Pt4BiSb3As4 (R3)

This crystal was modelled from PtSbAs (P213; itself a constructed crystal) by replacing 25% of the Sb by Bi in an ordered pattern.

r2SCAN: meta-GGA DFT (VASP), gave the structure
HSE06: hybrid DFT (VASP), at the r2SCAN geometry
PBEsol: plane-wave DFT (VASP), relaxed for itself
TPSS: meta-GGA DFT (VASP), at the r2SCAN geometry

Computing times, on virtual CPUs of a shared Intel Xeon server
Method | k-points | One run
r2SCAN (VASP) | 5×5×5 | 4.8 min on 1 CPU
PBEsol (VASP) | 5×5×5 | 2.2 min on 1 CPU
TPSS (VASP) | 5×5×5 | 5.8 min on 1 CPU
sX-LDA (VASP) | 3×3×3 | 7.7 min on 16 CPUs
HSE06 (VASP) | 6×6×6 | 34 min on 16 CPUs
One run is the wall time to compute the 12-atom cell from scratch, at fixed geometry with those k-points, plus any analysis of its bands, orbitals and charges, which differs between methods. HSE06 (VASP) takes its exact exchange from every second k-point along each axis.

Optical values are for the mean permittivity over polarisations, from direct transitions, broadened by 0.1 eV or more, and lack excitons, local fields and phonons. They have a k-mesh of their own (8×8×8), which can leave them a few per cent off. Free electrons have Gaussian fillings of 0.2 eV here, and an assumed damping of 0.1 eV. In tests on known metals, the reflectance of orange or red light was typically 5 points off, but up to 30 in coloured ones such as copper and gold. In tests on known crystals, the index and extinction at 193 nm were typically 0.1 off, and at times 0.6. HSE06 tends to make a metal's bands too wide and its moments too large, so a GGA is often nearer to measurement. The density of states is a broadened average over interpolated bands, and can be 20% or more from the value at the Fermi level itself.

The crystal is trigonal (R3). Its primitive cell in POSCAR format:
Pt4BiSb3As4
1.0
6.2932 -0.0301 -0.0301
-0.0301 6.2932 -0.0301
-0.0301 -0.0301 6.2932
As Bi Sb Pt
4 1 3 4
Direct
0.6247 0.6247 0.6247
0.8778 0.3807 0.1196
0.1196 0.8778 0.3807
0.3807 0.1196 0.8778
0.3766 0.3766 0.3766
0.1202 0.6215 0.8811
0.8811 0.1202 0.6215
0.6215 0.8811 0.1202
0.0098 0.0098 0.0098
0.4936 0.9829 0.5115
0.5115 0.4936 0.9829
0.9829 0.5115 0.4936

Property | r2SCAN | HSE06 | PBEsol | TPSS
Formation energy (eV/atom) | −0.507 | n/a | −0.465 | n/a
Volume per atom (Å³) | 20.77 | n/a | 20.41 | n/a
Reflectance at 589 nm (%) | 54.1 | n/a | 57.7 | 57.7
Refractive index at 589 nm | 5.12 | n/a | 5.20 | 5.09
Extinction coefficient at 193 nm | 2.32 | n/a | 2.35 | 2.36
Density of states within 0.4 eV of E_F (states/eV per atom) | 0.13 | 0.08 | 0.16 | 0.17

It has no band gap in r2SCAN. It has none in HSE06 either.

Its r2SCAN energy of mixing from PtSbAs and PtBiAs in the P213 structure is +6 meV/atom.